Relaxed structures: amorphous Fe45Co40Zr15

A learned potential made each cell by melting and quenching, and DFT then relaxed it at 0 K.

A cell of the glass, with its volume free (40 Co, 45 Fe and 15 Zr atoms), relaxed in r2SCAN:
100
Lattice="10.9332 0 0 0 10.9332 0 0 0 10.9332" pbc="T T T"
Fe 3.703 6.871 0.096
Co 2.057 2.219 0.198
Fe 9.024 2.994 0.222
Zr 7.313 9.561 0.261
Fe 5.038 4.816 0.548
Fe 6.166 7.038 0.467
Fe 3.066 0.042 0.902
Fe 4.724 8.974 0.876
Co 2.937 4.177 1.337
Co 2.369 8.517 1.341
Zr 0.131 1.271 1.431
Co 1.666 6.166 1.356
Fe 0.418 3.991 1.457
Fe 8.562 7.353 1.468
Co 0.114 7.982 1.549
Fe 5.569 0.26 1.736
Fe 8.305 0.798 1.722
Zr 6.688 2.901 1.688
Fe 9.736 9.797 1.769
Co 3.933 1.982 2.031
Co 8.736 4.783 1.953
Co 6.591 5.751 2.333
Fe 4.169 6.843 2.48
Fe 10.49 5.956 2.777
Co 6.072 8.297 2.754
Fe 9.381 2.685 2.936
Fe 1.147 10.129 2.869
Co 1.807 2.652 2.97
Fe 3.675 9.483 2.969
Zr 4.487 4.236 3.375
Co 1.792 4.953 3.45
Fe 7.866 9.665 3.485
Fe 9.718 0.224 3.786
Fe 8.047 7.145 3.827
Zr 1.654 7.506 3.804
Co 10.054 8.516 3.905
Fe 7.347 1.295 3.994
Co 5.732 10.436 4.019
Zr 3.394 0.748 4.329
Co 10.856 3.807 4.449
Zr 7.626 4.261 4.473
Fe 5.74 6.519 4.502
Co 0.713 1.308 4.586
Co 5.408 2.379 4.78
Co 4.196 8.357 4.844
Fe 3.458 5.926 5.122
Fe 9.844 6.126 5.093
Fe 1.866 9.715 5.343
Fe 9.234 2.024 5.404
Co 6.507 8.724 5.497
Zr 2.534 3.273 5.744
Co 1.04 5.556 5.944
Co 5.723 0.429 6.084
Fe 5.302 4.604 6.109
Co 7.513 6.38 6.111
Fe 0.234 7.943 6.144
Fe 7.897 10.867 6.075
Fe 8.729 8.411 6.181
Co 2.596 7.62 6.43
Co 9.33 4.101 6.513
Zr 10.498 10.569 6.478
Co 6.89 2.535 6.607
Fe 0.261 2.314 6.811
Co 2.024 0.642 6.886
Co 5.263 6.94 7.029
Zr 4.128 9.718 7.236
Fe 4.187 1.589 7.374
Fe 3.093 5.258 7.403
Co 9.681 6.202 7.427
Co 7.186 4.72 7.693
Co 6.617 9.414 7.82
Co 0.431 4.347 7.941
Fe 1.044 6.639 8.135
Fe 1.569 9.3 8.128
Co 4.755 3.678 8.185
Co 6.425 0.875 8.329
Zr 8.939 1.931 8.288
Fe 10.303 8.339 8.374
Fe 2.179 2.521 8.484
Fe 3.312 7.288 8.641
Fe 8.624 10.104 8.577
Co 0.429 0.657 9.005
Co 9.097 4.345 9.036
Zr 7.773 7.202 8.953
Fe 5.27 5.735 9.194
Co 2.747 0.375 9.306
Co 5.356 8.248 9.456
Fe 6.822 3.32 9.584
Fe 0.152 2.901 9.873
Zr 2.382 4.824 9.915
Fe 5.11 10.591 9.896
Co 3.153 9.182 10.029
Fe 1.349 7.673 10.239
Zr 4.479 2.232 10.378
Co 9.518 0.295 10.512
Co 7.192 1.171 10.512
Zr 10.263 5.845 10.634
Fe 9.811 8.771 10.568
Co 7.475 5.166 10.864
Fe 0.906 10.052 10.91

A cell of the glass, with its volume free (40 Co, 45 Fe and 15 Zr atoms), relaxed in r2SCAN:
100
Lattice="10.9382 0 0 0 10.9382 0 0 0 10.9382" pbc="T T T"
Zr 8.071 10.483 0.346
Fe 1.516 5.161 0.5
Fe 4.348 9.55 0.648
Fe 10.831 9.619 0.595
Zr 4.834 1.493 0.71
Fe 2.067 2.624 0.868
Fe 10.556 3.963 0.992
Co 4.236 4.604 1.053
Co 2.329 0.175 1.335
Fe 7.513 1.973 1.434
Co 8.244 4.318 1.395
Co 6.331 5.858 1.462
Zr 10.492 1.382 1.616
Co 4.488 7.205 1.673
Fe 7.463 7.88 1.66
Zr 9.821 6.675 1.81
Zr 1.774 7.793 1.934
Co 6.035 3.572 2.078
Co 2.677 5.214 2.526
Co 9.368 9.53 2.511
Zr 6.143 10.025 2.611
Fe 3.528 2.819 2.838
Co 0.87 9.99 2.792
Co 3.643 9.191 2.869
Fe 1.034 3.559 3.036
Fe 8.36 0.72 3.269
Fe 9.701 4.442 3.301
Co 1.698 1.296 3.374
Fe 7.628 5.72 3.523
Co 0.718 5.933 3.632
Fe 5.852 1.745 3.653
Fe 7.736 3.154 3.717
Fe 3.789 0.378 3.762
Co 5.78 7.467 3.805
Co 8.298 7.975 3.859
Zr 5.07 4.819 3.986
Fe 3.258 7.052 4.145
Co 10.113 2.368 4.213
Fe 10.771 8.182 4.151
Fe 2.065 9.195 4.673
Fe 2.572 4.622 4.873
Zr 10.644 10.921 4.923
Fe 4.701 9.228 5.022
Fe 9.521 6.246 5.108
Co 3.794 2.375 5.285
Fe 0.196 4.332 5.323
Zr 7.535 10.054 5.343
Fe 1.411 2.277 5.485
Co 5.345 0.581 5.706
Co 8.246 1.617 5.663
Co 8.746 4.07 5.69
Fe 7.098 7.573 5.926
Fe 2.546 0.126 6.011
Fe 6.238 2.801 6.012
Fe 6.723 5.213 6.016
Fe 4.648 6.727 6.066
Zr 1.276 6.708 6.233
Fe 9.524 8.361 6.358
Fe 10.324 2.433 6.791
Fe 4.186 4.137 6.779
Fe 3.249 8.633 6.796
Co 0.692 9.315 6.802
Co 1.792 4.109 7.213
Co 5.675 9.227 7.166
Co 9.343 10.844 7.175
Fe 8.299 6.195 7.482
Co 0.636 0.714 7.646
Fe 10.371 4.885 7.564
Co 4.297 0.02 7.741
Fe 7.013 0.613 7.664
Fe 2.747 1.943 7.688
Co 6.01 7.047 8.116
Zr 8.081 3.25 8.201
Fe 3.583 6.239 8.152
Co 5.865 4.709 8.261
Co 10.27 7.24 8.347
Fe 5.249 2.164 8.401
Co 2.271 10.273 8.44
Zr 7.917 8.957 8.52
Fe 1.735 7.974 8.599
Fe 1.346 5.635 9.005
Fe 4.264 8.501 9.111
Co 10.717 9.568 9.083
Fe 9.523 0.829 9.293
Zr 0.455 2.935 9.443
Fe 5.589 10.58 9.64
Zr 3.52 3.901 9.653
Co 3.069 1.096 9.889
Co 7.062 1.462 9.897
Co 10.171 5.441 10.097
Zr 7.7 5.939 10.145
Co 5.133 6.106 10.25
Co 0.856 0.438 10.309
Fe 2.219 9.377 10.54
Co 6.248 3.7 10.6
Fe 3.018 6.849 10.568
Co 0.552 7.435 10.552
Co 8.923 2.776 10.676
Co 9.135 8.102 10.687
Co 6.169 8.234 10.678

A cell of the glass, with its volume free (40 Co, 45 Fe and 15 Zr atoms), relaxed in r2SCAN:
100
Lattice="10.9389 0 0 0 10.9389 0 0 0 10.9389" pbc="T T T"
Co 1.394 7.78 0.162
Fe 2.309 10.147 0.317
Fe 8.804 2.734 0.419
Zr 7.765 9.404 0.837
Fe 6.86 4.019 0.875
Fe 10.667 9.763 0.854
Fe 10.834 3.95 1.106
Co 6.509 1.013 1.2
Fe 4.848 5.421 1.212
Co 7.312 6.564 1.166
Fe 2.986 3.382 1.323
Fe 3.999 1.146 1.394
Fe 1.787 5.451 1.4
Fe 1.371 1.242 1.636
Co 9.101 0.687 1.748
Zr 10.283 7.091 1.687
Zr 3.451 7.69 1.696
Co 4.92 9.968 1.8
Fe 8.721 4.783 2.241
Co 5.186 3.08 2.251
Co 5.858 7.87 2.456
Fe 7.502 2.483 2.703
Co 9.894 2.62 2.893
Zr 1.498 9.504 3.012
Co 3.545 5.054 3.14
Co 9.609 9.628 3.082
Fe 8.165 7.641 3.197
Co 6.983 10.028 3.234
Co 5.482 0.856 3.431
Co 0.104 0.609 3.493
Fe 2.96 0.884 3.486
Zr 1.391 3.283 3.528
Fe 1.68 6.575 3.54
Zr 6.295 5.276 3.571
Fe 10.589 5.359 3.707
Fe 4.356 9.619 4.07
Co 3.96 2.936 4.234
Co 8.37 0.769 4.276
Co 4.07 6.929 4.467
Fe 10.598 7.879 4.52
Fe 8.652 3.589 4.622
Co 6.317 8.178 4.664
Fe 6.26 2.592 4.786
Fe 8.447 9.218 5.133
Co 2.085 8.094 5.256
Co 2.198 5.109 5.403
Co 10.661 10.05 5.414
Zr 8.662 6.272 5.513
Co 0.002 4.236 5.671
Fe 4.442 4.697 5.692
Fe 6.422 10.665 5.671
Co 4.53 1.067 5.756
Zr 10.402 1.738 5.825
Zr 2.211 0.024 5.896
Fe 2.433 2.794 6.125
Fe 5.753 6.561 6.212
Fe 4.256 8.543 6.228
Fe 6.928 4.409 6.277
Co 0.471 6.553 6.299
Co 7.708 2.075 6.509
Fe 6.92 8.478 6.983
Co 8.558 10.787 6.957
Fe 5.27 2.928 7.13
Co 9.27 3.978 7.121
Fe 3.074 6.514 7.165
Fe 1.623 8.851 7.344
Zr 9.738 8.359 7.573
Fe 4.726 10.294 7.61
Fe 10.895 10.861 7.802
Fe 0.937 4.752 7.918
Fe 3.163 3.97 7.989
Fe 7.463 6.193 7.975
Co 6.323 1.134 8.148
Fe 3.677 1.546 8.102
Co 1.194 2.129 8.075
Fe 5.217 5.173 8.079
Co 9.244 1.652 8.394
Co 9.728 5.833 8.47
Co 5.238 7.683 8.535
Co 1.067 7.081 8.666
Fe 7.125 9.949 8.758
Fe 2.285 10.799 8.777
Zr 7.543 3.614 8.964
Co 3.099 8.571 9.292
Co 10.269 3.634 9.468
Co 0.652 9.347 9.548
Fe 7.721 7.745 9.672
Co 9.28 10.109 9.656
Zr 3.26 5.938 9.955
Co 7.675 0.948 10.162
Zr 4.868 2.997 10.229
Fe 1.656 3.589 10.159
Fe 6.199 5.746 10.168
Co 9.995 7.743 10.17
Zr 4.905 10.576 10.2
Zr 10.903 1.16 10.374
Co 2.643 1.51 10.436
Fe 0.353 5.67 10.367
Co 8.809 5.396 10.683
Fe 5.469 7.896 10.906

A cell of the glass, with its volume free (40 Co, 45 Fe and 15 Zr atoms), relaxed in r2SCAN:
100
Lattice="10.9496 0 0 0 10.9496 0 0 0 10.9496" pbc="T T T"
Co 10.568 6.545 0.274
Co 3.615 0.836 0.393
Co 1.859 2.287 0.651
Co 7.467 10.249 0.788
Co 0.564 9.109 0.948
Fe 8.367 7.077 1.013
Fe 9.932 0.059 1.154
Zr 7.967 2.287 1.216
Fe 6.879 5.155 1.221
Co 5.219 2.887 1.269
Zr 2.277 6.897 1.304
Co 3.019 4.019 1.525
Fe 5.531 0.192 1.746
Co 10.47 2.674 2.009
Co 4.761 5.715 2.046
Fe 1.158 0.65 2.068
Zr 5.995 8.158 2.14
Fe 9.257 4.87 2.235
Zr 3.097 9.684 2.167
Fe 10.484 7.32 2.438
Fe 8.975 9.19 2.479
Co 0.662 5.129 2.598
Co 3.675 1.373 2.686
Co 7.575 0.077 2.994
Co 0.584 9.564 3.161
Co 6.809 4.212 3.259
Fe 6.019 1.844 3.395
Fe 4.467 3.624 3.485
Fe 8.05 6.836 3.523
Zr 1.747 2.865 3.575
Fe 2.952 5.485 3.575
Fe 8.281 2.566 3.844
Co 3.953 7.708 3.809
Co 1.341 7.153 3.964
Zr 10.128 0.669 4.132
Fe 10.313 3.615 4.334
Fe 5.446 5.793 4.29
Co 1.994 0.373 4.392
Co 10.156 6.041 4.419
Fe 7.75 9.195 4.508
Zr 5.01 10.386 4.551
Fe 10.212 8.579 4.761
Fe 3.801 1.823 5.097
Fe 8.167 4.8 5.115
Co 1.287 4.92 5.128
Fe 7.471 0.664 5.267
Co 5.741 7.934 5.409
Zr 2.119 8.995 5.49
Fe 3.548 4.185 5.65
Zr 6.117 3.111 5.87
Co 3.184 6.534 5.883
Co 0.879 2.324 6.238
Fe 9.003 2.594 6.259
Co 0.596 6.819 6.258
Co 6.302 5.94 6.39
Zr 8.642 7.32 6.434
Co 9.164 10.281 6.355
Fe 10.271 4.744 6.536
Co 0.456 10.888 6.58
Fe 2.823 0.373 6.718
Fe 6.77 9.655 6.666
Co 5.193 0.609 6.947
Co 3.604 2.52 7.507
Fe 10.803 8.653 7.514
Fe 7.58 0.945 7.639
Zr 1.791 4.501 7.752
Zr 4.335 8.783 7.837
Co 2.125 7.376 7.933
Fe 9.974 1.21 7.971
Zr 7.961 4.764 8.084
Zr 4.738 5.285 8.218
Fe 6.623 7.516 8.176
Co 1.835 9.886 8.344
Fe 5.765 2.407 8.446
Fe 8.474 9.473 8.443
Co 10.401 3.417 8.581
Co 10.754 6.077 8.563
Fe 1.417 1.645 8.66
Co 6.214 10.407 8.88
Fe 3.877 0.408 9.047
Fe 8.233 2.499 9.345
Fe 8.89 7.144 9.395
Fe 10.637 10.37 9.366
Co 2.426 6.166 9.841
Fe 0.686 8.021 9.771
Fe 3.708 2.885 9.915
Co 8.476 0.347 10.029
Fe 6.293 3.803 10.233
Co 6.677 6.218 10.166
Fe 6.987 8.547 10.294
Fe 2.863 9.007 10.3
Fe 5.985 1.229 10.5
Fe 4.66 7.381 10.473
Fe 1.539 0.01 10.644
Fe 10.532 1.806 10.572
Co 8.833 4.671 10.689
Co 4.303 5.053 10.807
Co 9.42 8.932 10.845
Zr 0.709 4.348 10.858
Co 5.018 9.743 10.869
